Relaxed structures: Fd-3m ZnGa2O4(110) on Imma Zn2SnO4(010) [spinel (110)]

1 cell of ZnGa2O4(110) on 1 of Zn2SnO4(010), with [1-10] along [100]; the film is strained by +4.0% and +1.7% in the plane and −2.1% along its normal. The learned potential PET-MAD placed the film on the substrate, for up to three pairs of terminations. DFT then relaxed up to 6 Å on each side of the interface, with the rest of the substrate held and the rest of the film rigid, and the same atoms of each slab alone.

The interface (28 Ga, 120 O, 16 Sn and 46 Zn atoms), relaxed in r2SCAN+rVV10:
210
Lattice="5.9844 0 0 0 8.6596 0 0 0 60.48" pbc="T T F"
O 1.538 4.571 7.696
O 4.448 4.571 7.694
O 1.453 8.418 7.694
O 4.529 8.416 7.695
Zn 1.496 6.496 7.933
Zn 4.489 6.494 7.931
Zn 2.992 0.754 8.125
Zn 0.001 3.574 8.126
Sn 0 0.033 9.086
Sn 2.994 4.294 9.086
O 2.993 6.356 9.244
O 0.001 6.633 9.245
O 5.983 2.065 9.271
O 2.991 2.263 9.272
O 1.391 0.06 10.733
O 4.593 0.06 10.732
O 1.601 4.268 10.732
O 4.385 4.269 10.733
Zn 1.496 2.165 10.786
Zn 4.488 2.165 10.786
Zn 0 5.482 10.82
Zn 2.993 7.506 10.819
O 5.983 2.042 12.212
O 2.991 2.287 12.213
Sn 0 0 12.292
Sn 2.992 4.33 12.292
O 2.992 6.368 12.397
O 0 6.622 12.397
Zn 2.992 1.222 13.851
Zn 0 3.108 13.851
O 1.593 4.335 13.851
O 4.391 4.335 13.851
Zn 1.496 6.495 13.851
Zn 4.488 6.495 13.851
O 1.399 8.654 13.851
O 4.585 8.654 13.851
O 2.992 6.368 15.304
O 0 6.622 15.304
Sn 0 0 15.41
Sn 2.992 4.33 15.41
O 0 2.038 15.515
O 2.992 2.292 15.515
O 1.399 0.006 16.969
O 4.585 0.006 16.969
Zn 1.496 2.165 16.969
Zn 4.488 2.165 16.969
O 1.593 4.324 16.969
O 4.391 4.324 16.969
Zn 0 5.552 16.969
Zn 2.992 7.438 16.969
O 0 2.038 18.422
O 2.992 2.292 18.422
Sn 0 0 18.528
Sn 2.992 4.33 18.528
O 2.992 6.368 18.633
O 0 6.622 18.633
Zn 2.992 1.222 20.087
Zn 0 3.108 20.087
O 1.593 4.335 20.087
O 4.391 4.335 20.087
Zn 1.496 6.495 20.087
Zn 4.488 6.495 20.087
O 1.399 8.654 20.087
O 4.585 8.654 20.087
O 2.992 6.368 21.54
O 0 6.622 21.54
Sn 0 0 21.646
Sn 2.992 4.33 21.646
O 0 2.038 21.751
O 2.992 2.292 21.751
O 1.399 0.006 23.205
O 4.585 0.006 23.205
Zn 1.496 2.165 23.205
Zn 4.488 2.165 23.205
O 1.593 4.324 23.205
O 4.391 4.324 23.205
Zn 0 5.552 23.205
Zn 2.992 7.438 23.205
O 0 2.038 24.658
O 2.992 2.292 24.658
Sn 0 0 24.764
Sn 2.992 4.33 24.764
O 2.992 6.368 24.869
O 0 6.622 24.869
O 1.397 0.002 26.315
O 4.58 -0.001 26.316
Zn 2.991 1.232 26.327
Zn 0.004 3.103 26.327
O 1.597 4.333 26.316
O 4.397 4.334 26.319
Zn 1.499 6.496 26.322
Zn 4.489 6.494 26.311
O 3.001 6.35 27.759
O 5.982 6.646 27.753
Sn 5.978 0.022 27.861
Sn 2.998 4.314 27.871
O 5.975 2.044 28.003
O 3.013 2.291 27.994
O 1.526 4.362 29.372
Zn 5.941 5.58 29.396
Zn 3.044 7.38 29.431
O 1.477 8.62 29.373
Zn 1.512 2.167 29.458
O 4.346 4.42 29.484
O 4.626 8.581 29.468
Zn 4.501 2.176 29.554
O 2.999 2.415 30.849
O 0.026 1.903 30.87
Sn 0.157 8.623 30.915
Sn 2.835 4.361 30.955
O 0.03 6.635 31.127
O 2.847 6.375 31.161
Ga 1.371 6.373 32.469
O 1.637 4.489 32.589
O 1.206 8.45 32.735
Zn 1.297 3.04 33.813
O 5.956 6.575 34.004
O 2.678 6.696 33.999
O 2.849 1.841 34.062
O 5.753 1.858 34.092
Ga 2.678 0.01 34.155
Ga 5.915 8.655 34.218
Zn 4.289 5.711 34.299
Ga 4.292 2.196 35.224
O 4.301 8.579 35.205
Ga 1.307 6.341 35.412
O 4.29 4.176 35.463
O 1.305 4.362 35.513
O 1.316 8.409 35.48
O 2.96 2.239 36.829
O 5.637 2.243 36.836
Ga 2.789 4.223 36.84
Ga 5.805 4.226 36.838
O 2.688 6.262 36.838
O 5.91 6.265 36.848
Zn 1.306 1.142 36.905
Zn 4.297 7.456 36.878
O 4.299 4.137 38.15
O 1.306 4.381 38.151
Ga 4.299 2.094 38.267
Ga 1.307 6.424 38.265
O 4.299 0.051 38.382
O 1.307 8.467 38.382
O 2.932 1.963 39.706
O 5.667 1.962 39.706
Zn 1.307 3.147 39.707
Zn 4.299 5.372 39.705
O 2.674 6.555 39.706
O 5.923 6.555 39.706
Ga 2.802 8.589 39.706
Ga 5.796 8.588 39.706
O 4.299 0.051 41.031
O 1.307 8.467 41.03
Ga 4.299 2.094 41.145
Ga 1.307 6.423 41.147
O 4.299 4.137 41.262
O 1.306 4.381 41.262
Zn 1.307 1.042 42.585
O 2.931 2.225 42.586
O 5.666 2.226 42.586
Ga 2.803 4.258 42.586
Ga 5.794 4.259 42.586
O 2.675 6.292 42.586
O 5.924 6.293 42.586
Zn 4.299 7.477 42.587
O 4.299 4.137 43.91
O 1.306 4.381 43.911
Ga 4.299 2.094 44.027
Ga 1.307 6.424 44.025
O 4.299 0.051 44.142
O 1.307 8.467 44.142
O 2.932 1.963 45.465
O 5.667 1.962 45.466
Zn 1.307 3.147 45.467
Zn 4.299 5.372 45.465
O 2.674 6.555 45.465
O 5.923 6.555 45.466
Ga 2.802 8.589 45.466
Ga 5.796 8.588 45.466
O 4.299 0.051 46.791
O 1.307 8.467 46.79
Ga 4.299 2.094 46.905
Ga 1.307 6.423 46.906
O 4.299 4.137 47.022
O 1.306 4.381 47.022
Zn 1.306 1.141 48.275
Ga 2.788 4.206 48.335
Ga 5.809 4.207 48.335
O 2.704 6.284 48.31
O 5.893 6.284 48.309
Zn 4.299 7.514 48.343
O 2.958 2.231 48.353
O 5.639 2.231 48.352
O 4.298 4.128 49.69
O 1.307 4.413 49.658
Ga 1.306 6.41 49.674
O 1.308 8.431 49.727
O 4.3 0.009 50.039
Ga 4.3 2.16 50.002
Zn 4.299 5.61 50.843
Ga 2.657 0.042 51.08
Ga 5.943 0.042 51.082
O 2.732 6.635 51.105
O 5.867 6.634 51.108
O 2.818 1.9 51.179
O 5.783 1.899 51.18
Zn 1.309 3.207 51.467
Ga 1.31 6.344 52.401
O 1.309 8.26 52.461
O 1.307 4.633 52.776

The strained slab of Fd-3m ZnGa2O4(110) alone (28 Ga, 56 O and 14 Zn atoms), relaxed in r2SCAN+rVV10:
98
Lattice="5.9844 0 0 0 8.6596 0 0 0 33.6" pbc="T T F"
O 1.317 4.649 6.609
O 1.319 8.278 6.919
Ga 1.317 6.36 6.984
Zn 1.318 3.233 7.924
O 2.825 1.919 8.215
O 5.795 1.918 8.216
Ga 2.666 0.061 8.301
Ga 5.955 0.061 8.3
O 2.734 6.646 8.281
O 5.885 6.646 8.281
Zn 4.309 5.639 8.559
O 4.31 0.022 9.342
Ga 4.31 2.175 9.387
O 4.309 4.144 9.699
O 1.317 4.424 9.73
Ga 1.317 6.423 9.71
O 1.318 8.447 9.658
O 2.969 2.245 11.036
O 5.65 2.245 11.036
Zn 4.309 7.529 11.041
Zn 1.317 1.152 11.107
Ga 2.799 4.221 11.053
Ga 5.819 4.221 11.053
O 2.713 6.298 11.076
O 5.905 6.298 11.076
O 4.309 4.149 12.364
O 1.317 4.393 12.365
Ga 4.31 2.106 12.481
Ga 1.317 6.436 12.479
O 4.309 0.063 12.597
O 1.317 8.479 12.597
O 2.942 1.975 13.92
O 5.677 1.974 13.92
Zn 1.317 3.159 13.921
Zn 4.309 5.384 13.919
O 2.684 6.567 13.92
O 5.934 6.567 13.92
Ga 2.812 8.601 13.92
Ga 5.806 8.6 13.921
O 4.309 0.063 15.245
O 1.317 8.479 15.244
Ga 4.309 2.106 15.359
Ga 1.317 6.435 15.361
O 4.309 4.149 15.477
O 1.317 4.393 15.476
Zn 1.317 1.054 16.799
O 2.942 2.237 16.8
O 5.676 2.238 16.8
Ga 2.814 4.27 16.801
Ga 5.805 4.271 16.8
O 2.685 6.304 16.8
O 5.934 6.305 16.8
Zn 4.309 7.489 16.801
O 4.309 4.149 18.124
O 1.317 4.393 18.125
Ga 4.31 2.106 18.241
Ga 1.317 6.436 18.239
O 4.309 0.063 18.356
O 1.317 8.479 18.356
O 2.942 1.975 19.68
O 5.677 1.974 19.68
Zn 1.317 3.159 19.681
Zn 4.309 5.384 19.679
O 2.684 6.567 19.68
O 5.934 6.567 19.68
Ga 2.812 8.601 19.68
Ga 5.806 8.6 19.68
O 4.309 0.063 21.005
O 1.317 8.479 21.004
Ga 4.309 2.106 21.119
Ga 1.317 6.435 21.121
O 4.309 4.149 21.236
O 1.317 4.393 21.236
Zn 1.317 1.153 22.489
Ga 2.799 4.218 22.549
Ga 5.819 4.218 22.549
O 2.714 6.296 22.524
O 5.904 6.296 22.524
O 2.968 2.243 22.567
O 5.65 2.243 22.566
Zn 4.309 7.526 22.557
O 4.309 4.139 23.904
O 1.317 4.425 23.872
Ga 1.316 6.422 23.889
O 1.318 8.443 23.941
Ga 4.311 2.172 24.216
O 4.311 0.021 24.253
Zn 4.31 5.622 25.057
Ga 2.668 0.054 25.294
Ga 5.953 0.054 25.296
O 2.743 6.647 25.32
O 5.878 6.646 25.322
O 2.828 1.912 25.393
O 5.793 1.911 25.394
Zn 1.319 3.219 25.681
Ga 1.32 6.356 26.615
O 1.319 8.272 26.675
O 1.317 4.645 26.99

The interface (28 Ga, 120 O, 16 Sn and 46 Zn atoms), relaxed in r2SCAN+rVV10:
210
Lattice="5.9844 0 0 0 8.6596 0 0 0 60.48" pbc="T T F"
O 0.005 2.157 7.675
O 2.995 2.173 7.67
O 2.994 6.004 7.764
O 0.005 6.984 7.768
Sn 0.003 0.271 7.912
Sn 2.993 4.059 7.911
Zn 4.493 6.492 9.149
Zn 1.502 6.497 9.15
O 1.439 0.024 9.388
O 4.549 0.022 9.385
Zn 2.995 1.258 9.403
Zn 0.001 3.07 9.407
O 1.557 4.306 9.386
O 4.429 4.306 9.387
O 2.991 6.412 10.703
O 5.983 6.577 10.703
Sn 2.993 4.396 10.927
Sn 0 8.593 10.926
O 0 1.984 11.041
O 2.993 2.345 11.039
Zn 0.001 5.582 12.426
Zn 2.993 7.408 12.427
Zn 1.499 2.163 12.457
Zn 4.491 2.166 12.458
O 1.59 4.351 12.467
O 4.395 4.352 12.467
O 1.402 8.638 12.467
O 4.583 8.639 12.466
O 0 2.038 13.909
O 2.992 2.292 13.909
Sn 0 0 14.015
Sn 2.992 4.33 14.015
O 2.992 6.368 14.12
O 0 6.622 14.12
Zn 2.992 1.222 15.574
Zn 0 3.108 15.574
O 1.593 4.335 15.574
O 4.391 4.335 15.574
Zn 1.496 6.495 15.574
Zn 4.488 6.495 15.574
O 1.399 8.654 15.574
O 4.585 8.654 15.574
O 2.992 6.368 17.027
O 0 6.622 17.027
Sn 0 0 17.133
Sn 2.992 4.33 17.133
O 0 2.038 17.238
O 2.992 2.292 17.238
O 1.399 0.006 18.692
O 4.585 0.006 18.692
Zn 1.496 2.165 18.692
Zn 4.488 2.165 18.692
O 1.593 4.324 18.692
O 4.391 4.324 18.692
Zn 0 5.552 18.692
Zn 2.992 7.438 18.692
O 0 2.038 20.145
O 2.992 2.292 20.145
Sn 0 0 20.251
Sn 2.992 4.33 20.251
O 2.992 6.368 20.356
O 0 6.622 20.356
Zn 2.992 1.222 21.81
Zn 0 3.108 21.81
O 1.593 4.335 21.81
O 4.391 4.335 21.81
Zn 1.496 6.495 21.81
Zn 4.488 6.495 21.81
O 1.399 8.654 21.81
O 4.585 8.654 21.81
O 2.992 6.368 23.263
O 0 6.622 23.263
Sn 0 0 23.369
Sn 2.992 4.33 23.369
O 0 2.038 23.474
O 2.992 2.292 23.474
O 1.399 0.006 24.928
O 4.585 0.006 24.928
Zn 1.496 2.165 24.928
Zn 4.488 2.165 24.928
O 1.593 4.324 24.928
O 4.391 4.324 24.928
Zn 0 5.552 24.928
Zn 2.992 7.438 24.928
O 0 2.04 26.386
O 2.992 2.287 26.364
Sn 0 0.007 26.501
Sn 2.992 4.32 26.478
O 2.993 6.358 26.572
O 0 6.628 26.572
Zn 2.993 1.15 27.986
O 1.577 4.335 28.028
O 4.409 4.335 28.028
Zn 1.507 6.526 27.999
Zn 4.478 6.525 27.999
Zn 0.001 3.068 28.054
O 1.372 8.649 28.058
O 4.614 8.649 28.058
O 2.993 6.343 29.447
O 0.001 6.585 29.438
O 2.993 2.306 29.577
Sn 2.993 4.325 29.562
Sn 0.001 8.625 29.727
O 0.002 2.095 29.81
Zn 0.002 5.148 30.637
Zn 1.627 2.006 31.045
Zn 4.361 2.006 31.044
Zn 2.994 7.559 31.002
O 1.472 0.059 31.063
O 4.515 0.059 31.063
O 1.624 4.291 31.139
O 4.363 4.291 31.138
O 2.994 2.413 32.513
Ga 2.995 4.36 32.551
O 2.995 6.436 32.737
Zn 2.996 1.093 33.932
O 1.642 4.606 34.008
O 4.349 4.606 34.007
Ga 1.637 6.686 34.135
Ga 4.355 6.686 34.134
O 1.467 8.539 34.123
O 4.525 8.539 34.123
Zn 0.003 3.706 34.352
O 0.004 6.562 35.148
Ga 0.004 0.191 35.253
Ga 2.996 4.379 35.446
O 0.004 2.176 35.501
O 2.996 2.386 35.549
O 2.996 6.41 35.47
O 1.345 0.245 36.862
O 4.648 0.245 36.861
Ga 1.509 2.234 36.87
Ga 4.483 2.233 36.87
O 1.611 4.28 36.864
O 4.381 4.28 36.864
Zn 0.004 5.49 36.872
Zn 2.996 7.792 36.907
O 0.004 2.144 38.173
O 2.996 2.388 38.174
Ga 0.004 0.101 38.29
Ga 2.996 4.431 38.288
O 2.996 6.474 38.406
O 0.004 6.718 38.406
Zn 2.997 1.154 39.73
Zn 0.004 3.379 39.728
O 1.629 4.562 39.729
O 4.363 4.562 39.729
Ga 1.501 6.595 39.73
Ga 4.492 6.596 39.729
O 1.372 8.629 39.729
O 4.622 8.63 39.729
O 2.996 6.474 41.053
O 0.004 6.718 41.054
Ga 0.004 0.101 41.168
Ga 2.997 4.43 41.17
O 0.004 2.144 41.286
O 2.996 2.388 41.286
O 1.371 0.233 42.609
O 4.621 0.233 42.609
Ga 1.5 2.266 42.609
Ga 4.493 2.265 42.61
O 1.629 4.3 42.609
O 4.364 4.299 42.609
Zn 0.004 5.484 42.61
Zn 2.996 7.709 42.608
O 0.004 2.144 43.933
O 2.996 2.388 43.934
Ga 0.004 0.101 44.05
Ga 2.996 4.431 44.048
O 2.996 6.474 44.166
O 0.004 6.718 44.165
Zn 2.997 1.154 45.49
Zn 0.004 3.379 45.488
O 1.629 4.562 45.489
O 4.363 4.562 45.489
Ga 1.501 6.595 45.49
Ga 4.492 6.596 45.489
O 1.372 8.629 45.489
O 4.622 8.63 45.489
O 2.996 6.474 46.813
O 0.004 6.718 46.814
Ga 0.004 0.101 46.928
Ga 2.997 4.43 46.93
O 0.004 2.144 47.046
O 2.996 2.388 47.045
O 1.599 4.291 48.333
O 4.394 4.291 48.333
Zn 2.996 7.808 48.298
O 1.345 0.238 48.375
O 4.647 0.238 48.377
Ga 1.514 2.213 48.358
Ga 4.478 2.213 48.358
Zn 0.004 5.521 48.366
O 0.003 2.135 49.713
O 2.997 2.42 49.681
Ga 2.996 4.417 49.698
O 2.997 6.438 49.75
Ga 0.005 0.168 50.025
O 0.005 6.676 50.062
Zn 0.005 3.617 50.866
O 1.573 4.641 51.131
O 4.422 4.642 51.129
Ga 1.648 6.708 51.105
Ga 4.347 6.709 51.104
O 1.488 8.566 51.203
O 4.507 8.566 51.202
Zn 2.999 1.214 51.49
Ga 3 4.351 52.424
O 2.998 6.267 52.484
O 2.996 2.64 52.8
